Relaxed structures: Pm-3n Nb3Au(100) on P21/c Bi2O3(010)

3 cells of Nb3Au(100) on 2 of Bi2O3(010), with [011] along [001]; the film is strained by +3.7% and −4.2% in the plane and +0.5% along its normal. The learned potential PET-MAD placed the film on the substrate, for up to three pairs of terminations. DFT then relaxed up to 6 Å on each side of the interface, with the rest of the substrate held and the rest of the film rigid, and the same atoms of each slab alone.

The interface (15 Au, 40 Bi, 45 Nb and 60 O atoms), relaxed in r2SCAN+rVV10:
160
Lattice="2.8711 6.8692 0 -8.8677 6.8692 0 0 0 46.08" pbc="T T F"
O -5.339 4.808 6.57
O 0.53 4.808 6.57
Bi -3.506 5.796 6.633
Bi 2.363 5.796 6.633
O -2.486 4.24 7.627
O -5.484 11.11 7.627
Bi -5.437 8.687 7.764
Bi 0.433 8.687 7.764
O -7.369 6.897 7.911
O -1.5 6.897 7.911
Bi -0.533 4.848 8.4
O -4.286 6.756 8.379
O 1.583 6.756 8.379
Bi -3.532 11.717 8.4
O -0.558 2.51 8.519
O -3.557 9.379 8.519
Bi -8.352 7.727 9.581
Bi -2.483 7.727 9.581
O -6.361 8.892 9.637
O -0.492 8.892 9.637
O -2.007 5.469 10.59
O -5.005 12.339 10.59
Bi -3.908 4.389 10.684
Bi -6.907 11.258 10.684
O -4.909 6.01 11.787
O 0.961 6.01 11.787
Bi -5.054 8.404 11.802
Bi 0.815 8.404 11.802
O 0.051 3.356 11.915
O -2.947 10.225 11.915
O -3.049 3.513 12.429
O -6.048 10.383 12.429
Bi -6.812 5.334 12.542
Bi -0.943 5.334 12.542
O -6.958 7.728 12.557
O -1.088 7.728 12.557
Bi 0.916 2.506 13.679
Bi -2.083 9.376 13.679
O -1.03 1.423 13.792
O -4.029 8.292 13.792
O -5.464 4.857 14.58
O 0.405 4.857 14.58
Bi -3.518 5.941 14.693
Bi 2.351 5.941 14.693
Bi -2.378 1.9 15.83
O -2.524 4.293 15.816
Bi -5.376 8.769 15.83
O -5.522 11.163 15.816
O -7.483 6.948 15.943
O -1.614 6.948 15.943
O -4.383 6.79 16.458
O 1.487 6.79 16.458
O -0.475 2.576 16.586
Bi -0.62 4.97 16.571
O -3.473 9.445 16.586
Bi -3.618 11.839 16.571
Bi -8.348 7.798 17.708
Bi -2.479 7.798 17.708
O -6.402 8.881 17.821
O -0.532 8.881 17.821
O -1.968 5.447 18.609
O -4.966 12.316 18.609
Bi -3.914 4.363 18.722
Bi -6.912 11.232 18.722
O -4.909 6.01 19.844
O 0.961 6.01 19.844
Bi -5.054 8.404 19.859
Bi 0.815 8.404 19.859
O 0.051 3.356 19.972
O -2.947 10.225 19.972
O -3.049 3.513 20.487
O -6.965 7.712 20.545
O -1.128 7.737 20.476
O -6.048 10.383 20.487
Bi -6.795 5.326 20.579
Bi -0.958 5.353 20.59
Bi 0.943 2.503 21.723
Bi -2.091 9.35 21.711
O -1.212 1.575 21.916
O -4.044 8.358 21.882
O 0.543 4.693 22.626
Bi 2.419 5.825 22.665
Bi -3.508 6.041 22.706
O -5.54 4.662 22.766
O -1.536 6.759 23.427
O -2.406 4.211 23.551
Bi -2.388 2.011 23.718
O -7.516 7.008 23.932
O -5.451 11.251 23.857
Bi -5.363 8.827 24.226
O 1.408 6.713 24.324
Bi -0.634 5.108 24.437
O -4.526 6.782 24.407
O -0.464 2.469 24.534
Bi -6.386 5.188 24.636
Bi 0.126 0.774 25.593
O -4.009 9.67 25.729
O -6.613 8.61 25.998
Bi -1.482 7.902 26.454
O -3.129 4.468 26.756
Nb -3.976 9.636 27.656
Nb -6.411 8.541 27.891
Au -2.036 2.187 28.025
Nb -4.412 3.869 28.101
Nb -1.831 5.12 28.074
Nb 0.468 6.216 28.082
Au -6.173 11.353 28.144
Au -4.19 6.846 28.153
Nb 0.075 0.4 28.365
Nb 0.253 3.346 29.228
Nb -6.553 5.599 29.162
Nb -1.65 7.935 29.34
Nb -2.667 3.35 30.594
Nb -3.681 5.569 30.62
Au -7.481 7.952 30.646
Nb -5.642 10.187 30.605
Au -2.805 10.163 30.583
Au -0.718 5.621 30.66
Nb 2.219 5.646 30.701
Nb -4.626 7.926 30.65
Nb 1.224 7.897 30.658
Nb 0.277 3.324 31.943
Nb -6.586 5.607 31.913
Nb -1.72 7.915 31.983
Nb 0.076 0.456 33.225
Au -2.158 2.18 33.218
Nb -4.385 3.905 33.224
Nb -1.922 5.035 33.225
Nb 0.485 6.195 33.224
Au -4.157 6.759 33.218
Nb -6.384 8.485 33.224
Nb -3.921 9.615 33.225
Au -6.156 11.339 33.218
Nb 0.276 3.325 34.511
Nb -6.593 5.614 34.511
Nb -1.723 7.904 34.511
Au -0.72 5.614 35.793
Au -7.589 7.904 35.793
Au -2.719 10.194 35.793
Nb -2.638 3.346 35.852
Nb -3.681 5.602 35.854
Nb 2.232 5.636 35.852
Nb -4.636 7.926 35.852
Nb 1.189 7.892 35.854
Nb -5.68 10.181 35.854
Nb 0.271 3.32 37.17
Nb -6.598 5.61 37.17
Nb -1.728 7.899 37.17
Nb 0.099 0.465 38.338
Nb -4.411 3.889 38.335
Nb -1.9 5.044 38.338
Nb 0.459 6.179 38.335
Nb -6.409 8.469 38.335
Nb -3.899 9.624 38.338
Au -2.162 2.172 38.562
Au -4.161 6.752 38.562
Au -6.16 11.331 38.562
Nb 0.271 3.31 39.578
Nb -6.598 5.6 39.578
Nb -1.728 7.889 39.578

The strained slab of Pm-3n Nb3Au(100) alone (15 Au and 45 Nb atoms), relaxed in r2SCAN+rVV10:
60
Lattice="2.8711 6.8692 0 -8.8677 6.8692 0 0 0 25.6" pbc="T T F"
Au -2.216 2.147 7.022
Au -4.215 6.726 7.022
Au -6.213 11.306 7.022
Nb 0.026 0.415 7.183
Nb -4.456 3.878 7.184
Nb -1.973 4.994 7.183
Nb 0.414 6.168 7.184
Nb -6.455 8.458 7.184
Nb -3.972 9.574 7.183
Nb 0.22 3.291 8.165
Nb -6.649 5.58 8.165
Nb -1.779 7.87 8.165
Nb -2.714 3.321 9.603
Nb -3.714 5.55 9.603
Nb 2.156 5.611 9.603
Nb 1.156 7.84 9.603
Nb -4.713 7.901 9.603
Nb -5.713 10.13 9.603
Au -0.779 5.581 9.666
Au -7.648 7.87 9.666
Au -2.778 10.16 9.666
Nb 0.217 3.29 10.94
Nb -6.651 5.579 10.94
Nb -1.781 7.869 10.94
Nb 0.016 0.421 12.208
Au -2.218 2.146 12.201
Nb -4.445 3.871 12.207
Nb -1.982 5.001 12.208
Nb 0.425 6.161 12.207
Au -4.217 6.725 12.201
Nb -6.444 8.45 12.207
Nb -3.981 9.58 12.208
Au -6.216 11.305 12.201
Nb 0.216 3.29 13.494
Nb -6.653 5.58 13.494
Nb -1.783 7.87 13.494
Nb -2.698 3.312 14.835
Nb -3.741 5.568 14.838
Au -0.78 5.58 14.776
Nb 2.172 5.602 14.835
Au -7.649 7.87 14.776
Nb -4.697 7.891 14.835
Nb 1.129 7.857 14.838
Nb -5.74 10.147 14.838
Au -2.779 10.159 14.776
Nb 0.211 3.285 16.153
Nb -6.658 5.575 16.153
Nb -1.788 7.865 16.153
Nb 0.038 0.43 17.321
Nb -4.471 3.855 17.318
Nb -1.96 5.01 17.321
Nb 0.399 6.145 17.318
Nb -6.47 8.434 17.318
Nb -3.959 9.589 17.321
Au -2.223 2.138 17.545
Au -4.221 6.717 17.545
Au -6.22 11.297 17.545
Nb 0.21 3.276 18.562
Nb -6.658 5.565 18.562
Nb -1.788 7.855 18.562

The interface (15 Au, 40 Bi, 45 Nb and 60 O atoms), relaxed in r2SCAN+rVV10:
160
Lattice="2.8711 6.8692 0 -8.8677 6.8692 0 0 0 46.08" pbc="T T F"
O -5.339 4.808 6.818
O 0.53 4.808 6.818
Bi -3.506 5.796 6.881
Bi 2.363 5.796 6.881
O -2.486 4.24 7.875
O -5.484 11.11 7.875
Bi -5.437 8.687 8.011
Bi 0.433 8.687 8.011
O -7.369 6.897 8.158
O -1.5 6.897 8.158
Bi -0.533 4.848 8.647
O -4.286 6.756 8.626
O 1.583 6.756 8.626
Bi -3.532 11.717 8.647
O -0.558 2.51 8.766
O -3.557 9.379 8.766
Bi -8.352 7.727 9.828
Bi -2.483 7.727 9.828
O -6.361 8.892 9.884
O -0.492 8.892 9.884
O -2.007 5.469 10.837
O -5.005 12.339 10.837
Bi -3.908 4.389 10.932
Bi -6.907 11.258 10.932
O -4.909 6.01 12.034
O 0.961 6.01 12.034
Bi -5.054 8.404 12.049
Bi 0.815 8.404 12.049
O 0.051 3.356 12.162
O -2.947 10.225 12.162
O -3.049 3.513 12.676
O -6.048 10.383 12.676
Bi -6.812 5.334 12.789
Bi -0.943 5.334 12.789
O -6.958 7.728 12.804
O -1.088 7.728 12.804
Bi 0.916 2.506 13.926
Bi -2.083 9.376 13.926
O -1.03 1.423 14.04
O -4.029 8.292 14.04
O -5.464 4.857 14.828
O 0.405 4.857 14.828
Bi -3.518 5.941 14.941
Bi 2.351 5.941 14.941
Bi -2.378 1.9 16.078
O -2.524 4.293 16.063
Bi -5.376 8.769 16.078
O -5.522 11.163 16.063
O -7.483 6.948 16.191
O -1.614 6.948 16.191
O -4.383 6.79 16.705
O 1.487 6.79 16.705
O -0.475 2.576 16.833
Bi -0.62 4.97 16.818
O -3.473 9.445 16.833
Bi -3.618 11.839 16.818
Bi -8.348 7.798 17.955
Bi -2.479 7.798 17.955
O -6.402 8.881 18.068
O -0.532 8.881 18.068
O -1.968 5.447 18.856
O -4.966 12.316 18.856
Bi -3.914 4.363 18.97
Bi -6.912 11.232 18.97
O -4.909 6.01 20.092
O 0.961 6.01 20.092
Bi -5.054 8.404 20.107
Bi 0.815 8.404 20.107
O 0.051 3.356 20.22
O -2.947 10.225 20.22
O -3.049 3.513 20.734
O -6.048 10.383 20.734
Bi -0.997 5.378 20.826
O -1.094 7.694 20.753
Bi -6.745 5.323 20.857
O -6.957 7.721 20.852
Bi 0.925 2.528 21.939
Bi -2.052 9.409 21.977
O -4.081 8.448 22.058
O -1.219 1.547 22.222
O -5.364 4.645 22.856
Bi 2.398 5.823 22.874
O 0.592 4.777 22.987
O -5.4 11.002 23.825
Bi -5.391 8.687 23.895
Bi -2.009 1.954 24.27
O -6.937 6.745 24.367
Bi -2.687 6.213 24.484
O -1.805 4.126 24.637
O 0.043 2.227 24.657
O 1.795 6.633 24.745
Bi -3.467 11.598 24.7
O -3.539 8.341 24.778
Bi 0.254 4.456 25.311
O -0.978 6.443 25.835
O -4.157 5.67 25.866
Bi -8.182 7.487 26.035
O -6.447 9.182 25.968
Bi -2.365 9.259 26.802
O -1.644 1.769 26.944
Nb -0.174 7.442 27.406
Nb -6.595 9.821 27.735
Nb -4.485 5.37 27.759
Nb -0.868 2.783 28.658
Au 1.093 5.207 28.73
Au -5.852 7.477 28.97
Nb 0.119 0.647 29.137
Au -3.701 3.008 29.137
Nb -3.954 9.834 29.11
Nb -4.779 12.096 29.124
Nb -1.789 5.199 29.179
Nb -2.925 7.463 29.158
Nb -0.022 7.449 30.24
Nb -4.954 5.155 30.432
Nb -6.863 9.79 30.41
Nb -0.192 4.638 31.475
Nb 2.163 5.814 31.513
Au -0.46 1.82 31.601
Nb -4.664 8.065 31.571
Nb -2.654 3.448 31.703
Au -2.436 6.333 31.697
Nb -7.12 6.902 31.67
Nb -2.22 9.193 31.651
Au -4.505 10.908 31.725
Nb -4.847 5.192 32.938
Nb 0.043 7.489 32.949
Nb -6.922 9.759 32.938
Nb 0.019 0.593 34.246
Nb -0.902 2.938 34.243
Nb -1.98 5.173 34.246
Au 1 5.192 34.249
Au -5.869 7.482 34.249
Nb -2.901 7.517 34.243
Nb -3.979 9.752 34.246
Au -0.999 9.772 34.249
Nb -4.9 12.097 34.243
Nb -4.882 5.188 35.633
Nb -0.012 7.478 35.633
Nb -6.881 9.768 35.633
Au -0.448 1.757 36.771
Nb -0.211 4.611 36.849
Au -2.447 6.337 36.771
Nb -7.08 6.9 36.849
Nb -2.21 9.19 36.849
Au -4.446 10.916 36.771
Nb -2.676 3.487 36.859
Nb 2.194 5.776 36.859
Nb -4.674 8.066 36.859
Nb -4.881 5.195 38.26
Nb -0.011 7.485 38.26
Nb -6.88 9.774 38.26
Nb 0.05 0.661 39.285
Nb -0.963 2.849 39.293
Nb -1.948 5.241 39.285
Nb -2.962 7.428 39.293
Nb -3.947 9.82 39.285
Nb -4.961 12.008 39.293
Au 0.981 5.189 39.405
Au -5.888 7.479 39.405
Au -1.018 9.768 39.405

The strained slab of Pm-3n Nb3Au(100) alone (15 Au and 45 Nb atoms), relaxed in r2SCAN+rVV10:
60
Lattice="2.8711 6.8692 0 -8.8677 6.8692 0 0 0 25.6" pbc="T T F"
Nb -4.381 5.6 7.02
Nb 0.492 7.891 7.02
Nb -6.38 10.179 7.02
Au -3.38 3.31 8.014
Au 1.491 5.6 8.012
Au -5.378 7.89 8.013
Nb -2.417 7.854 8.25
Nb -4.416 12.434 8.249
Nb -0.418 3.275 8.251
Nb -1.458 5.643 8.253
Nb -8.328 7.932 8.254
Nb -3.459 10.222 8.254
Nb -4.375 5.601 9.493
Nb 0.494 7.89 9.493
Nb -6.375 10.181 9.493
Nb -2.163 3.893 10.71
Nb 0.289 5.024 10.736
Nb -6.58 7.314 10.736
Nb -4.162 8.473 10.71
Nb -1.71 9.604 10.737
Nb -6.16 13.051 10.711
Au 0.062 2.169 10.837
Au -1.937 6.749 10.837
Au -3.935 11.329 10.837
Nb -4.363 5.603 12.11
Nb 0.507 7.894 12.11
Nb -6.361 10.183 12.109
Au -3.361 3.313 13.39
Nb -0.394 3.348 13.385
Nb -7.263 5.638 13.385
Nb -1.472 5.583 13.387
Au 1.508 5.602 13.39
Nb -8.341 7.872 13.387
Au -5.36 7.892 13.39
Nb -2.393 7.927 13.385
Nb -3.471 10.162 13.387
Nb -4.374 5.598 14.774
Nb 0.496 7.888 14.774
Nb -6.372 10.178 14.774
Au 0.06 2.167 15.913
Au -1.938 6.747 15.913
Au -3.937 11.326 15.913
Nb -2.167 3.897 16
Nb 0.297 5.021 15.99
Nb -6.572 7.31 15.99
Nb -4.166 8.476 16
Nb -1.702 9.6 15.99
Nb -6.165 13.056 16
Nb -4.373 5.605 17.401
Nb 0.497 7.895 17.401
Nb -6.372 10.184 17.401
Nb -0.455 3.259 18.434
Nb -1.44 5.651 18.427
Nb -2.454 7.838 18.434
Nb -8.309 7.941 18.427
Nb -3.439 10.23 18.427
Nb -4.452 12.418 18.434
Au -3.381 3.309 18.547
Au 1.49 5.599 18.547
Au -5.379 7.889 18.547
